Relaxed structures from a DFT study of interstitial Zn in SiGe (F-43m)

They can include metastable forms and reference structures, such as a clean host or a free molecule. Learned potentials proposed many of the starting structures, and made any amorphous part.

A periodic cell (Ge128Si128Zn, charge +2), relaxed in r2SCAN:
257
Lattice="-11.0935 11.0935 11.0935 11.0935 -11.0935 11.0935 11.0935 11.0935 -11.0935" pbc="T T T"
Si 9.724 9.685 -9.684
Ge 8.331 8.308 -8.307
Si 9.717 6.922 -6.921
Si 6.954 9.685 -6.915
Ge 13.86 5.556 -5.556
Ge 8.317 5.544 -5.544
Ge 5.543 8.318 -5.534
Ge 11.095 8.322 -5.544
Ge 8.321 11.096 -5.534
Ge 5.547 13.869 -5.534
Si 4.162 4.157 -4.156
Si 9.702 4.158 -4.157
Si 15.264 4.179 -4.179
Si 6.936 6.93 -4.153
Si 12.481 6.936 -4.157
Si 4.159 9.708 -4.151
Si 9.709 9.703 -4.154
Si 6.931 12.479 -4.151
Si 4.155 15.257 -4.154
Ge 2.775 2.772 -2.772
Ge 8.314 2.774 -2.773
Ge 13.806 2.833 -2.832
Ge 5.544 5.546 -2.771
Ge 11.083 5.556 -2.778
Ge 2.771 8.32 -2.769
Ge 8.317 8.322 -2.77
Ge 5.545 11.094 -2.766
Ge 2.773 13.866 -2.77
Si 4.162 1.387 -1.387
Si 9.696 1.386 -1.385
Si 15.196 1.443 -1.442
Si 1.391 4.163 -1.39
Si 6.931 4.16 -1.385
Si 12.46 4.179 -1.374
Si 4.16 6.933 -1.386
Si 9.702 6.937 -1.382
Si 1.385 9.708 -1.386
Si 6.932 9.707 -1.383
Si 4.158 12.48 -1.383
Si 9.705 12.479 -1.386
Si 1.388 15.25 -1.383
Si 6.931 15.254 -1.386
Ge 2.779 0 0
Ge 8.312 0 0
Ge 13.811 0 0
Zn 16.639 0 0
Ge 19.466 0 0
Ge 0.011 2.776 0.003
Ge 5.545 2.774 0
Ge 11.079 2.776 -0.002
Ge 16.638 2.827 0
Ge 2.774 5.547 0.001
Ge 8.316 5.547 0
Ge 13.863 5.559 -0.002
Ge -0.001 8.322 0.001
Ge 5.545 8.32 0
Ge 11.091 8.323 0
Ge 2.771 11.094 0
Ge 8.319 11.094 0
Ge -0.001 13.865 0
Ge 5.545 13.867 0
Ge 2.774 16.64 0
Ge 0.011 19.411 -0.002
Si 4.162 -1.387 1.387
Si 9.696 -1.386 1.386
Si 15.196 -1.442 1.443
Si 1.394 1.386 1.386
Si 6.929 1.387 1.387
Si 12.46 1.409 1.409
Si 18.081 1.442 1.443
Si -1.369 4.179 1.375
Si 4.159 4.16 1.386
Si 9.699 4.164 1.391
Si 15.23 4.179 1.409
Si 1.388 6.937 1.383
Si 6.931 6.934 1.386
Si 12.475 6.94 1.391
Si 4.158 9.707 1.384
Si 9.705 9.708 1.386
Si 1.385 12.479 1.386
Si 6.932 12.48 1.384
Si -1.385 15.247 1.391
Si 4.16 15.254 1.386
Si 1.391 18.024 1.391
Ge 2.775 -2.772 2.772
Ge 8.314 -2.774 2.774
Ge 13.806 -2.833 2.833
Ge 0.011 0.002 2.776
Ge 5.545 0 2.774
Ge 11.079 -0.002 2.776
Ge 16.639 0 2.828
Ge -2.716 2.833 2.833
Ge 2.776 2.774 2.774
Ge 8.315 2.772 2.772
Ge 13.853 2.786 2.786
Ge 5.546 5.546 2.771
Ge 11.089 5.55 2.772
Ge 0.008 5.556 2.779
Ge -2.775 8.324 2.774
Ge 2.773 8.322 2.77
Ge 8.319 8.32 2.769
Ge -0.002 11.094 2.771
Ge 5.545 11.094 2.767
Ge 2.771 13.867 2.769
Ge 8.317 13.866 2.77
Ge 0.001 16.637 2.772
Si 4.162 -4.157 4.157
Si 9.702 -4.158 4.158
Si 15.264 -4.179 4.179
Si 1.391 -1.391 4.164
Si 6.931 -1.385 4.16
Si 12.46 -1.374 4.179
Si -1.369 1.375 4.179
Si 4.159 1.385 4.16
Si 9.699 1.391 4.164
Si 15.23 1.409 4.179
Si -4.174 4.179 4.179
Si 1.388 4.158 4.158
Si 6.928 4.157 4.157
Si 12.467 4.172 4.172
Si -1.391 6.936 4.158
Si 4.155 6.93 4.154
Si 9.703 6.936 4.158
Si 1.382 9.703 4.154
Si 6.931 9.708 4.151
Si -1.392 12.476 4.157
Si 4.159 12.479 4.151
Si -4.158 15.247 4.164
Si 1.387 15.251 4.158
Ge 8.317 -5.544 5.544
Ge 5.544 -2.771 5.547
Ge 2.774 0.001 5.548
Ge 8.316 -0.001 5.548
Ge 5.546 2.771 5.546
Ge 11.089 2.772 5.55
Ge 2.774 5.544 5.544
Ge 8.324 5.538 5.538
Ge 13.867 5.55 5.55
Ge -5.548 8.322 5.548
Ge -0.004 8.322 5.544
Ge 5.547 8.318 5.535
Ge 11.101 8.315 5.538
Ge -2.777 11.094 5.546
Ge 2.77 11.096 5.535
Ge 8.321 11.091 5.535
Ge -5.549 13.865 5.548
Ge -0.011 13.872 5.538
Ge 5.543 13.869 5.535
Ge 13.86 -5.556 5.556
Ge 11.083 -2.779 5.556
Ge 13.863 -0.002 5.56
Ge 0.008 2.779 5.556
Ge -2.77 5.556 5.556
Si 9.717 -6.922 6.922
Si 6.936 -4.154 6.931
Si 12.481 -4.158 6.937
Si 4.16 -1.386 6.934
Si 9.702 -1.383 6.937
Si 1.388 1.383 6.937
Si 6.931 1.386 6.934
Si 12.475 1.391 6.94
Si -1.39 4.158 6.937
Si 4.155 4.154 6.93
Si 9.703 4.157 6.936
Si -4.165 6.937 6.937
Si 1.373 6.922 6.922
Si 6.92 6.914 6.915
Si 12.481 6.936 6.936
Si -6.934 9.708 6.934
Si -1.394 9.703 6.93
Si 4.136 9.685 6.915
Si 9.724 9.719 6.915
Si -4.162 12.479 6.934
Si 1.366 12.468 6.915
Si 6.954 12.502 6.915
Ge 8.331 -8.308 8.308
Ge 5.543 -5.534 8.318
Ge 11.095 -5.544 8.322
Ge 2.771 -2.769 8.32
Ge 8.317 -2.77 8.322
Ge -0.001 0.001 8.323
Ge 5.545 0 8.32
Ge 11.091 -0.001 8.323
Ge -2.774 2.774 8.325
Ge 2.773 2.77 8.322
Ge 8.319 2.769 8.32
Ge -5.548 5.547 8.323
Ge -0.004 5.544 8.322
Ge 5.547 5.534 8.318
Ge 11.101 5.538 8.315
Ge -8.317 8.32 8.32
Ge -2.778 8.322 8.322
Ge 2.759 8.308 8.308
Ge 8.378 8.261 8.261
Ge -5.548 11.094 8.32
Ge -0.014 11.096 8.318
Ge 5.545 11.094 8.267
Si 9.724 -9.685 9.685
Si 6.954 -6.915 9.685
Si 4.159 -4.151 9.708
Si 9.709 -4.154 9.703
Si 1.385 -1.386 9.708
Si 6.932 -1.383 9.707
Si 4.158 1.384 9.707
Si 9.705 1.386 9.708
Si 1.382 4.154 9.703
Si 6.931 4.151 9.708
Si -6.934 6.933 9.708
Si -1.394 6.93 9.703
Si 4.136 6.915 9.685
Si 9.724 6.915 9.719
Si -9.699 9.708 9.708
Si -4.165 9.707 9.707
Si 1.367 9.685 9.685
Si 6.988 9.651 9.651
Ge 8.321 -5.534 11.096
Ge 5.545 -2.767 11.094
Ge 2.771 0 11.094
Ge 8.319 0 11.094
Ge -0.002 2.771 11.095
Ge 5.545 2.767 11.094
Ge -2.777 5.546 11.095
Ge 2.77 5.534 11.096
Ge 8.321 5.534 11.092
Ge -5.548 8.32 11.094
Ge -0.014 8.318 11.096
Ge 5.545 8.266 11.094
Si 6.931 -4.151 12.48
Si 4.158 -1.383 12.481
Si 9.705 -1.386 12.479
Si 1.385 1.386 12.479
Si 6.932 1.384 12.481
Si -1.392 4.157 12.477
Si 4.159 4.151 12.48
Si -4.162 6.934 12.479
Si 1.366 6.915 12.468
Si 6.954 6.915 12.503
Ge 5.547 -5.534 13.869
Ge 2.773 -2.77 13.866
Ge -0.001 -0.001 13.865
Ge 5.545 0 13.868
Ge 2.771 2.769 13.868
Ge 8.317 2.77 13.866
Ge -5.549 5.547 13.865
Ge -0.011 5.538 13.873
Ge 5.543 5.534 13.869
Si -1.385 1.391 15.248
Si -4.158 4.163 15.248
Si 4.155 -4.154 15.257
Si 1.389 -1.383 15.25
Si 6.931 -1.386 15.254
Si 4.16 1.386 15.254
Si 1.387 4.157 15.252
Ge 2.774 -0.001 16.64
Ge 0.001 2.772 16.638
Si 1.391 1.391 18.024
Ge 0.011 -0.002 19.412

A periodic cell (Ge128Si128Zn, charge +1, net moment 1 μB), relaxed in r2SCAN:
257
Lattice="-11.0935 11.0935 11.0935 11.0935 -11.0935 11.0935 11.0935 11.0935 -11.0935" pbc="T T T"
Si 9.727 9.691 -9.691
Ge 8.325 8.314 -8.314
Si 9.712 6.928 -6.928
Si 6.948 9.691 -6.912
Ge 13.862 5.557 -5.557
Ge 8.317 5.546 -5.546
Ge 5.543 8.315 -5.537
Ge 11.094 8.322 -5.546
Ge 8.324 11.097 -5.537
Ge 5.549 13.872 -5.537
Si 4.161 4.155 -4.155
Si 9.703 4.16 -4.16
Si 15.257 4.179 -4.179
Si 6.934 6.93 -4.155
Si 12.479 6.936 -4.16
Si 4.159 9.707 -4.154
Si 9.71 9.706 -4.155
Si 6.933 12.48 -4.154
Si 4.158 15.257 -4.155
Ge 2.774 2.77 -2.771
Ge 8.316 2.774 -2.774
Ge 13.814 2.825 -2.825
Ge 5.545 5.545 -2.771
Ge 11.082 5.557 -2.778
Ge 2.772 8.319 -2.77
Ge 8.316 8.323 -2.772
Ge 5.546 11.094 -2.77
Ge 2.775 13.864 -2.772
Si 4.161 1.386 -1.386
Si 9.7 1.387 -1.387
Si 15.203 1.436 -1.436
Si 1.391 4.164 -1.388
Si 6.932 4.16 -1.385
Si 12.461 4.179 -1.382
Si 4.161 6.934 -1.386
Si 9.7 6.939 -1.385
Si 1.386 9.708 -1.386
Si 6.932 9.708 -1.385
Si 4.16 12.479 -1.385
Si 9.705 12.479 -1.386
Si 1.391 15.248 -1.385
Si 6.931 15.253 -1.386
Ge 2.776 0 0
Ge 8.316 0 0
Ge 13.811 0 0
Zn 16.639 0 0
Ge 19.467 0 0
Ge 0.009 2.779 0.003
Ge 5.546 2.773 0
Ge 11.083 2.779 -0.003
Ge 16.639 2.828 0
Ge 2.775 5.549 0.001
Ge 8.316 5.549 -0.001
Ge 13.861 5.557 -0.003
Ge 0.001 8.323 0.001
Ge 5.546 8.321 0
Ge 11.091 8.323 -0.001
Ge 2.773 11.093 0
Ge 8.319 11.093 0
Ge 0.001 13.864 -0.001
Ge 5.546 13.866 0
Ge 2.775 16.638 -0.001
Ge 0.009 19.408 -0.003
Si 4.161 -1.386 1.386
Si 9.7 -1.387 1.387
Si 15.203 -1.436 1.436
Si 1.392 1.387 1.387
Si 6.931 1.386 1.386
Si 12.458 1.403 1.402
Si 18.075 1.436 1.436
Si -1.369 4.179 1.382
Si 4.16 4.16 1.385
Si 9.701 4.164 1.388
Si 15.237 4.181 1.402
Si 1.391 6.939 1.385
Si 6.931 6.934 1.386
Si 12.476 6.938 1.388
Si 4.16 9.708 1.385
Si 9.705 9.708 1.386
Si 1.386 12.479 1.386
Si 6.932 12.479 1.385
Si -1.384 15.249 1.388
Si 4.161 15.253 1.386
Si 1.391 18.023 1.388
Ge 2.774 -2.77 2.77
Ge 8.316 -2.774 2.774
Ge 13.814 -2.825 2.825
Ge 0.009 0.003 2.779
Ge 5.546 0 2.773
Ge 11.083 -0.003 2.779
Ge 16.639 0 2.828
Ge -2.722 2.825 2.825
Ge 2.776 2.774 2.774
Ge 8.318 2.771 2.77
Ge 13.86 2.779 2.779
Ge 5.547 5.545 2.77
Ge 11.092 5.548 2.771
Ge 0.01 5.557 2.778
Ge -2.774 8.323 2.774
Ge 2.775 8.323 2.772
Ge 8.32 8.319 2.77
Ge -0.003 11.094 2.77
Ge 5.546 11.093 2.77
Ge 2.772 13.868 2.77
Ge 8.316 13.864 2.772
Ge 0 16.639 2.771
Si 4.161 -4.155 4.155
Si 9.703 -4.16 4.16
Si 15.257 -4.179 4.179
Si 1.391 -1.388 4.164
Si 6.932 -1.385 4.159
Si 12.461 -1.382 4.179
Si -1.369 1.382 4.179
Si 4.16 1.385 4.159
Si 9.701 1.388 4.164
Si 15.237 1.403 4.181
Si -4.165 4.179 4.179
Si 1.389 4.16 4.16
Si 6.931 4.155 4.155
Si 12.474 4.166 4.166
Si -1.388 6.936 4.16
Si 4.158 6.93 4.155
Si 9.706 6.934 4.157
Si 1.382 9.706 4.155
Si 6.933 9.707 4.154
Si -1.393 12.479 4.154
Si 4.159 12.48 4.154
Si -4.16 15.249 4.164
Si 1.386 15.253 4.157
Ge 8.317 -5.546 5.546
Ge 5.545 -2.771 5.545
Ge 2.775 0.001 5.548
Ge 8.316 -0.001 5.548
Ge 5.547 2.771 5.545
Ge 11.092 2.771 5.548
Ge 2.775 5.546 5.546
Ge 8.323 5.536 5.536
Ge 13.868 5.548 5.548
Ge -5.547 8.323 5.548
Ge -0.002 8.322 5.546
Ge 5.549 8.315 5.537
Ge 11.103 8.316 5.536
Ge -2.777 11.094 5.545
Ge 2.767 11.097 5.537
Ge 8.324 11.09 5.537
Ge -5.548 13.864 5.548
Ge -0.012 13.871 5.536
Ge 5.543 13.872 5.537
Ge 13.862 -5.557 5.557
Ge 11.082 -2.778 5.557
Ge 13.861 -0.003 5.557
Ge 0.01 2.778 5.557
Ge -2.77 5.557 5.557
Si 9.711 -6.928 6.928
Si 6.934 -4.155 6.93
Si 12.479 -4.16 6.936
Si 4.161 -1.386 6.934
Si 9.7 -1.385 6.939
Si 1.391 1.385 6.939
Si 6.931 1.386 6.934
Si 12.476 1.388 6.938
Si -1.388 4.16 6.936
Si 4.158 4.155 6.93
Si 9.706 4.157 6.934
Si -4.162 6.939 6.939
Si 1.38 6.928 6.928
Si 6.928 6.915 6.915
Si 12.482 6.934 6.934
Si -6.933 9.708 6.934
Si -1.393 9.706 6.93
Si 4.143 9.691 6.912
Si 9.724 9.711 6.915
Si -4.162 12.479 6.934
Si 1.367 12.476 6.915
Si 6.948 12.496 6.912
Ge 8.325 -8.314 8.314
Ge 5.543 -5.537 8.315
Ge 11.094 -5.546 8.322
Ge 2.772 -2.77 8.319
Ge 8.316 -2.772 8.323
Ge 0.001 0.001 8.323
Ge 5.546 0 8.321
Ge 11.091 -0.001 8.323
Ge -2.774 2.774 8.323
Ge 2.775 2.772 8.323
Ge 8.32 2.77 8.319
Ge -5.547 5.549 8.323
Ge -0.002 5.546 8.322
Ge 5.549 5.537 8.315
Ge 11.103 5.536 8.316
Ge -8.318 8.319 8.319
Ge -2.775 8.323 8.323
Ge 2.766 8.314 8.314
Ge 8.371 8.268 8.268
Ge -5.548 11.094 8.321
Ge -0.011 11.097 8.315
Ge 5.546 11.094 8.265
Si 9.727 -9.691 9.691
Si 6.948 -6.912 9.691
Si 4.159 -4.154 9.707
Si 9.71 -4.155 9.706
Si 1.386 -1.386 9.708
Si 6.932 -1.385 9.708
Si 4.16 1.385 9.708
Si 9.705 1.386 9.708
Si 1.382 4.155 9.706
Si 6.933 4.154 9.707
Si -6.933 6.934 9.708
Si -1.393 6.93 9.706
Si 4.143 6.912 9.691
Si 9.724 6.915 9.711
Si -9.702 9.707 9.707
Si -4.162 9.708 9.708
Si 1.365 9.691 9.691
Si 6.982 9.658 9.658
Ge 8.324 -5.537 11.097
Ge 5.546 -2.77 11.093
Ge 2.773 0 11.093
Ge 8.319 0 11.093
Ge -0.003 2.771 11.094
Ge 5.546 2.77 11.093
Ge -2.777 5.545 11.094
Ge 2.767 5.537 11.097
Ge 8.324 5.537 11.09
Ge -5.548 8.321 11.093
Ge -0.011 8.315 11.097
Ge 5.546 8.266 11.094
Si 6.933 -4.154 12.48
Si 4.16 -1.385 12.479
Si 9.705 -1.386 12.479
Si 1.386 1.386 12.479
Si 6.932 1.385 12.479
Si -1.393 4.155 12.479
Si 4.159 4.154 12.48
Si -4.162 6.934 12.479
Si 1.367 6.915 12.476
Si 6.948 6.912 12.496
Ge 5.549 -5.537 13.872
Ge 2.775 -2.772 13.864
Ge 0.001 -0.001 13.864
Ge 5.546 0 13.866
Ge 2.772 2.77 13.868
Ge 8.316 2.772 13.864
Ge -5.548 5.549 13.864
Ge -0.012 5.536 13.871
Ge 5.543 5.537 13.872
Si 1.391 -1.385 15.248
Si -1.384 1.388 15.248
Si -4.16 4.164 15.248
Si 4.158 -4.155 15.257
Si 6.931 -1.386 15.253
Si 4.161 1.386 15.253
Si 1.386 4.157 15.253
Ge 2.775 -0.001 16.638
Ge 0 2.771 16.639
Si 1.391 1.388 18.023
Ge 0.009 -0.003 19.408

A periodic cell (Ge128Si128Zn), relaxed in r2SCAN:
257
Lattice="-11.0935 11.0935 11.0935 11.0935 -11.0935 11.0935 11.0935 11.0935 -11.0935" pbc="T T T"
Si 9.71 9.709 -9.703
Si 9.698 6.941 -6.935
Si 9.705 12.479 -6.933
Si 6.931 15.252 -6.932
Ge 13.857 5.555 -5.551
Ge 8.315 5.55 -5.548
Ge 5.546 8.322 -5.547
Ge 11.089 8.324 -5.548
Ge 8.317 11.094 -5.547
Ge 5.545 13.865 -5.547
Si 4.16 4.159 -4.161
Si 9.702 4.165 -4.162
Si 15.242 4.185 -4.15
Si 6.931 6.935 -4.161
Si 12.475 6.938 -4.162
Si 4.161 9.709 -4.16
Si 9.705 9.709 -4.162
Si 6.931 12.479 -4.16
Si 4.16 15.253 -4.161
Ge 2.775 2.774 -2.772
Ge 13.866 2.773 -2.774
Ge 5.547 5.544 -2.777
Ge 11.094 5.546 -2.776
Ge 2.777 8.325 -2.772
Ge 8.32 8.32 -2.776
Ge 5.546 11.094 -2.774
Ge 8.314 13.863 -2.772
Si 4.16 1.385 -1.387
Si 9.701 1.385 -1.382
Si 15.243 1.397 -1.362
Si 1.389 4.162 -1.385
Si 6.934 4.153 -1.394
Si 12.479 4.16 -1.387
Si 4.161 6.929 -1.391
Si 9.708 6.932 -1.39
Si 6.934 9.706 -1.39
Si 4.158 12.481 -1.389
Ge 2.775 0.001 0.003
Ge 8.315 -0.001 0.003
Ge 13.857 -0.004 0.007
Ge 19.421 0.004 0.007
Ge 0.01 2.777 0.011
Ge 5.547 2.77 -0.003
Ge 11.094 2.771 -0.001
Ge 16.643 2.782 0.007
Ge 2.775 5.548 0.001
Ge 8.323 5.536 -0.011
Ge 13.868 5.546 -0.001
Ge 0 8.322 0.001
Ge 5.55 8.312 -0.008
Ge 11.104 8.317 -0.011
Ge 2.764 11.098 -0.008
Ge 8.327 11.09 -0.008
Ge 5.541 13.875 -0.008
Ge 2.768 16.651 -0.011
Si 4.16 -1.385 1.388
Si 9.698 -1.388 1.394
Si 15.251 -1.388 1.389
Si 1.393 1.388 1.394
Si 6.931 1.386 1.388
Si 12.475 1.385 1.39
Si 18.027 1.388 1.389
Si -1.386 4.162 1.39
Si 4.161 4.156 1.383
Si 9.708 4.157 1.385
Si 15.254 4.164 1.39
Si 1.386 6.933 1.387
Si 6.935 6.916 1.369
Si 12.482 6.931 1.385
Si 4.149 9.697 1.362
Si 9.723 9.704 1.369
Si 1.368 12.483 1.369
Si 6.942 12.49 1.361
Si 4.156 15.271 1.369
Si 1.383 18.03 1.385
Ge 8.362 8.277 2.73
Ge 5.545 11.093 2.717
Ge 2.728 13.911 2.73
Ge 2.771 -2.771 2.772
Ge 8.314 -2.774 2.778
Ge 13.864 -2.774 2.775
Ge 19.408 -2.769 2.772
Ge 0.002 0.001 2.776
Ge 5.545 0 2.776
Ge 11.089 -0.001 2.777
Ge 16.639 0 2.772
Ge -2.773 2.774 2.775
Ge 2.777 2.775 2.778
Ge 8.32 2.771 2.773
Ge 13.87 2.769 2.772
Ge 0 5.548 2.776
Ge 5.55 5.539 2.765
Ge 11.104 5.535 2.77
Ge -2.773 8.324 2.778
Ge 2.773 8.32 2.774
Ge -0.009 11.098 2.765
Ge -0.013 16.652 2.77
Si 4.149 6.908 4.15
Si 1.36 9.696 4.15
Si 6.969 9.669 4.123
Si 4.12 12.519 4.121
Si 4.157 -4.158 4.159
Si 9.71 -4.156 4.162
Si 15.254 -4.159 4.161
Si 1.386 -1.385 4.161
Si 6.93 -1.387 4.162
Si 12.48 -1.385 4.161
Si 18.024 -1.384 4.159
Si 4.16 1.387 4.162
Si 9.705 1.385 4.162
Si 15.254 1.385 4.159
Si 1.381 4.156 4.162
Si 6.934 4.157 4.159
Si 12.486 4.152 4.159
Si -1.392 6.929 4.162
Si 9.723 6.916 4.157
Si -4.161 9.709 4.162
Si -1.39 12.481 4.159
Si -4.163 15.253 4.161
Si 1.367 15.271 4.158
Ge 13.869 -5.544 5.548
Ge 5.545 -2.774 5.547
Ge 11.095 -2.77 5.548
Ge 2.774 0 5.547
Ge 8.317 0 5.547
Ge 13.868 0 5.546
Ge -0.004 2.77 5.548
Ge 5.546 2.773 5.547
Ge 11.095 2.77 5.545
Ge -2.778 5.544 5.548
Ge 8.327 5.538 5.542
Ge 13.869 5.544 5.545
Ge -5.548 8.322 5.547
Ge 5.546 8.263 5.547
Ge 11.1 8.312 5.542
Ge -2.775 11.094 5.547
Ge 2.715 11.093 5.546
Zn 5.544 11.095 5.547
Ge 8.376 11.093 5.546
Ge -5.548 13.865 5.547
Ge -0.009 13.875 5.543
Ge 5.546 13.924 5.546
Ge 8.327 -5.539 5.551
Ge 2.764 5.539 5.551
Ge -0.009 8.312 5.551
Si 9.724 -6.916 6.936
Si 6.934 -4.158 6.935
Si 12.487 -4.153 6.934
Si 4.161 -1.387 6.932
Si 9.705 -1.386 6.932
Si 1.387 1.386 6.932
Si 6.931 1.387 6.932
Si 12.48 1.385 6.932
Si -1.395 4.153 6.935
Si 4.158 4.157 6.935
Si 9.71 4.156 6.932
Si -4.163 6.935 6.932
Si 1.368 6.916 6.936
Si 6.942 6.908 6.943
Si 12.483 6.929 6.931
Si -1.391 9.706 6.935
Si 9.731 9.696 6.943
Si -4.161 12.479 6.932
Si 1.361 12.49 6.943
Si 4.121 9.668 6.971
Si 6.971 12.518 6.971
Ge 5.55 -5.539 8.329
Ge 11.104 -5.536 8.324
Ge 2.777 -2.774 8.316
Ge 8.32 -2.771 8.322
Ge 0.002 -0.001 8.317
Ge 5.546 0 8.319
Ge 11.09 0.001 8.317
Ge 2.771 2.771 8.322
Ge 8.315 2.774 8.316
Ge 13.865 2.774 8.318
Ge -5.55 5.55 8.317
Ge -0.013 5.536 8.324
Ge 5.541 5.538 8.329
Ge 11.091 5.547 8.317
Ge -2.777 8.319 8.322
Ge 8.319 8.32 8.319
Ge -5.548 11.094 8.319
Ge -0.009 11.09 8.328
Ge -2.773 13.863 8.316
Ge 8.362 -8.277 8.363
Ge 2.728 8.277 8.363
Ge 5.546 11.093 8.376
Si 9.723 -9.704 9.724
Si 6.935 -6.916 9.724
Si 4.161 -4.156 9.711
Si 9.708 -4.157 9.709
Si 1.393 -1.387 9.7
Si 6.931 -1.386 9.706
Si 12.475 -1.385 9.703
Si -1.384 1.385 9.703
Si 4.16 1.386 9.706
Si 9.698 1.387 9.7
Si -4.163 4.165 9.703
Si 1.383 4.157 9.709
Si 6.93 4.156 9.711
Si 12.477 4.162 9.703
Si -6.936 6.941 9.7
Si -1.392 6.932 9.709
Si 4.156 6.916 9.724
Si 9.705 6.933 9.706
Si -9.704 9.709 9.711
Si -4.163 9.708 9.706
Si 1.367 9.704 9.724
Si 6.942 9.696 9.731
Ge 8.323 -5.536 11.105
Ge 5.547 -2.77 11.097
Ge 2.776 -0.001 11.091
Ge 8.316 0.001 11.091
Ge -0.003 2.771 11.095
Ge 5.544 2.77 11.097
Ge 11.081 2.777 11.082
Ge -2.778 5.546 11.095
Ge 2.768 5.536 11.105
Ge 8.316 5.548 11.092
Ge -5.55 8.324 11.091
Ge -0.013 8.317 11.105
Ge 5.541 8.312 11.101
Ge 11.091 8.323 11.092
Si 6.934 -4.153 12.488
Si 4.16 -1.385 12.482
Si 9.702 -1.385 12.476
Si 1.389 1.385 12.476
Si 6.931 1.385 12.482
Si -1.389 4.16 12.481
Si 4.157 4.153 12.488
Si 9.702 4.162 12.478
Si -4.164 6.938 12.476
Si 1.383 6.932 12.484
Si 6.93 6.929 12.484
Ge 5.547 -5.544 13.87
Ge 2.774 -2.775 13.866
Ge 0.007 -0.004 13.858
Ge 5.546 0 13.869
Ge -2.775 2.773 13.867
Ge 2.771 2.769 13.871
Ge 8.317 2.775 13.866
Ge -0.003 5.546 13.87
Ge 5.544 5.544 13.87
Ge -5.553 5.555 13.859
Si -1.363 1.397 15.243
Si -4.151 4.185 15.243
Si 4.16 -4.159 15.255
Si 1.388 -1.388 15.252
Si 4.158 1.385 15.255
Si 1.389 4.165 15.255
Ge 2.772 0 16.64
Ge 0.007 2.782 16.644
Si 4.158 -1.385 18.025
Si 1.388 1.388 18.028
Ge 2.771 -2.769 19.409
Ge 0.007 0.004 19.422
